Relaxed crystal structures

Sm(HCO2)3 (R3m), relaxed in r2SCAN+rVV10:
{"group": "R3m", "cell": {"a": 10.451, "c": 4.014}, "sites": [["Sm", "3a", 0, 0, 0], ["H", "9b", 0.161, 0.839, 0.4705], ["C", "9b", 0.1799, 0.8201, 0.2103], ["O", "9b", 0.1329, 0.8671, 0.9815], ["O", "9b", 0.2491, 0.7509, 0.1626]]}

BeCO3 (P4122), relaxed in r2SCAN+rVV10:
{"group": "P4_122", "cell": {"a": 4.289, "c": 10.896}, "sites": [["Be", "4c", 0.1055, 0.1055, 0.375], ["C", "4a", 0, 0.3955, 0], ["O", "4a", 0, 0.0877, 0], ["O", "8d", 0.054, 0.4702, 0.3993]]}

Al2(CO3)3 (P63/m), relaxed in r2SCAN+rVV10:
{"group": "P6_3/m", "cell": {"a": 7.604, "c": 6.809}, "sites": [["Al", "4f", "1/3", "2/3", 0.0446], ["C", "6h", 0.6293, 0.5818, 0.25], ["O", "6h", 0.5083, 0.6572, 0.25], ["O", "12i", 0.6881, 0.5519, 0.0861]]}

BeCO3 (I41/acd), relaxed in r2SCAN+rVV10:
{"group": "I4_1/acd", "origin": 2, "cell": {"a": 8.549, "c": 11.175}, "sites": [["Be", "16f", 0.7116, 0.9616, 0.125], ["C", "16e", 0.4622, 0, 0.25], ["O", "16e", 0.308, 0, 0.25], ["O", "32g", 0.5297, 0.9949, 0.1497]]}

MgBe3(CO3)4 (C2), relaxed in r2SCAN+rVV10:
{"group": "C2", "cell": {"a": 5.89, "b": 6.298, "c": 11.714, "beta": 88.58}, "sites": [["Mg", "2a", 0, 0.9295, 0], ["Be", "4c", 0.1201, 0.0071, 0.2672], ["Be", "2b", 0, 0.104, 0.5], ["C", "4c", 0.8216, 0.2035, 0.149], ["C", "4c", 0.8131, 0.8019, 0.3842], ["O", "4c", 0.9724, 0.0514, 0.1555], ["O", "4c", 0.7348, 0.2253, 0.0511], ["O", "4c", 0.7791, 0.3095, 0.2379], ["O", "4c", 0.9608, 0.96, 0.3836], ["O", "4c", 0.782, 0.7075, 0.2909], ["O", "4c", 0.7149, 0.7572, 0.4781]]}

Be(HCO3)2 (C2/c), relaxed in r2SCAN+rVV10:
{"group": "C2/c", "cell": {"a": 7.012, "b": 4.951, "c": 11.897, "beta": 89.68}, "sites": [["Be", "4e", 0, 0.4975, 0.25], ["C", "8f", 0.801, 0.8347, 0.3589], ["O", "8f", 0.9504, 0.6902, 0.3582], ["O", "8f", 0.6716, 0.8045, 0.2871], ["O", "8f", 0.7878, 0.0164, 0.4396], ["H", "8f", 0.6669, 0.1155, 0.431]]}

Be(HCO3)2 (C2/c), relaxed in r2SCAN:
{"group": "C2/c", "cell": {"a": 6.944, "b": 5.117, "c": 12.467, "beta": 88.66}, "sites": [["Be", "4e", 0, 0.5302, 0.25], ["C", "8f", 0.7979, 0.858, 0.3549], ["O", "8f", 0.9467, 0.7142, 0.3541], ["O", "8f", 0.6736, 0.8423, 0.2834], ["O", "8f", 0.7798, 0.0238, 0.4356], ["H", "8f", 0.6613, 0.1259, 0.4268]]}

Be(HCO3)2 (C2/c), relaxed in r2SCAN+rVV10:
{"group": "C2/c", "cell": {"a": 12.992, "b": 5.058, "c": 7.076, "beta": 121.07}, "sites": [["Be", "4e", 0, 0.0758, 0.25], ["C", "8f", 0.1172, 0.2774, 0.0585], ["O", "8f", 0.1131, 0.1148, 0.9167], ["O", "8f", 0.0516, 0.2698, 0.1395], ["O", "8f", 0.1957, 0.4712, 0.1257], ["H", "8f", 0.2536, 0.4437, 0.076]]}

Be(HCO3)2 (P4122), relaxed in r2SCAN+rVV10:
{"group": "P4_122", "cell": {"a": 6.004, "c": 11.977}, "sites": [["Be", "4a", 0, 0.3848, 0], ["C", "8d", 0.8109, 0.7005, 0.1172], ["O", "8d", 0.9246, 0.5233, 0.1102], ["O", "8d", 0.7701, 0.7916, 0.2098], ["O", "8d", 0.7405, 0.7856, 0.0223], ["H", "8d", 0.6621, 0.9257, 0.0375]]}

Be(HCO3)2 (C2221), relaxed in r2SCAN+rVV10:
{"group": "C222_1", "cell": {"a": 8.481, "b": 8.535, "c": 11.624}, "sites": [["Be", "8c", 0.1905, 0.1845, 0.1281], ["H", "8c", 0.1258, 0.0945, 0.3563], ["H", "8c", 0.1431, 0.2929, 0.9207], ["C", "8c", 0.0538, 0.275, 0.5055], ["C", "8c", 0.2154, 0.0687, 0.739], ["O", "8c", 0.0094, 0.2223, 0.0855], ["O", "8c", 0.0317, 0.3187, 0.9059], ["O", "8c", 0.1845, 0.0052, 0.6378], ["O", "8c", 0.1911, 0.0041, 0.1684], ["O", "8c", 0.2015, 0.2872, 0.5144], ["O", "8c", 0.2325, 0.2927, 0.2374]]}
